Relaxed surfaces of AlGe (P63/mmc)

Miller indices refer to the conventional cell with roughly a = 4.3 Å, c = 5.4 Å. A slab's termination, or an adsorbate's site, needn't be the most stable one. Unless it was free, the lattice is the bulk crystal's, which may come from another functional.

A (10-12) slab (14 Al and 14 Ge atoms), relaxed in r2SCAN with the first 12 atoms held:
28
Lattice="4.2753 0 0 0 9.3655 0 0 0 28.2766" pbc="T T F"
Al 0 0.485 11.494
Ge 2.138 5.168 11.494
Al 0 4.192 12.249
Ge 2.138 8.875 12.249
Ge 0 2.24 13.761
Al 2.138 6.923 13.761
Al 2.138 1.264 14.516
Ge 0 5.947 14.516
Al 0 3.996 16.027
Ge 2.138 8.678 16.027
Ge 2.138 3.02 16.783
Al 0 7.702 16.783
Ge 2.138 4.186 6.84
Al 0 5.241 7.588
Ge 2.138 1.768 7.654
Al 0 0.376 8.028
Ge 0 7.421 8.782
Al 2.138 3.834 9.378
Ge 0 2.33 9.788
Al 2.138 7.308 10.131
Al 2.138 0.879 18.145
Ge 0 5.857 18.488
Al 2.138 4.353 18.899
Ge 0 0.767 19.494
Al 0 7.811 20.249
Ge 2.138 6.42 20.623
Al 0 2.946 20.689
Ge 2.138 4.001 21.436

A (0001) slab (6 Al and 6 Ge atoms), relaxed in r2SCAN with the first 4 atoms held:
12
Lattice="4.2753 0 0 -2.1376 3.7025 0 0 0 28.2549" pbc="T T F"
Ge 2.138 1.234 12.694
Al 0 2.468 12.694
Al 2.138 1.234 15.561
Ge 0 2.468 15.561
Ge 2.138 1.234 6.72
Al 0 2.468 7.218
Al 2.138 1.234 9.296
Ge 0 2.468 10.067
Ge 2.138 1.234 18.188
Al 0 2.468 18.959
Al 2.138 1.234 21.037
Ge 0 2.468 21.535
